Relaxed point defects in TbAl3 (R-3m)

Each is one defect in a periodic cell, named by the atoms that it adds and removes. Nearby atoms may have rearranged, and its site needn't be the most stable one. Unless it was free, the lattice is the bulk crystal's, which may come from another functional.

One interstitial H atom (Al15HTb5), relaxed in r2SCAN with the lattice free:
21
Lattice="3.0833 5.296 0.0012 0 -10.5919 -0.0024 0 24.7117 -11.9117" pbc="T T T"
Al 1.723 15.094 -9.572
Al 3.082 17.445 -9.553
Al 1.357 20.39 -9.57
Tb 3.082 22.927 -9.545
Tb 3.082 19.419 -7.261
Al 3.082 14.179 -7.196
Al 1.535 11.465 -7.126
Al 1.546 16.761 -7.125
Al 1.359 2.654 -4.783
Al 1.721 7.95 -4.782
Al 3.082 10.485 -4.765
Tb 3.082 5.232 -4.66
H 3.082 13.603 -4.284
Tb 3.082 1.815 -2.441
Al 3.082 7.276 -2.375
Al 1.751 -0.959 -2.338
Al 1.329 4.337 -2.337
Al 1.531 -2.648 -0.018
Al 3.082 0.013 -0.012
Al 1.55 2.648 -0.017
Tb 3.082 5.3 -0.019
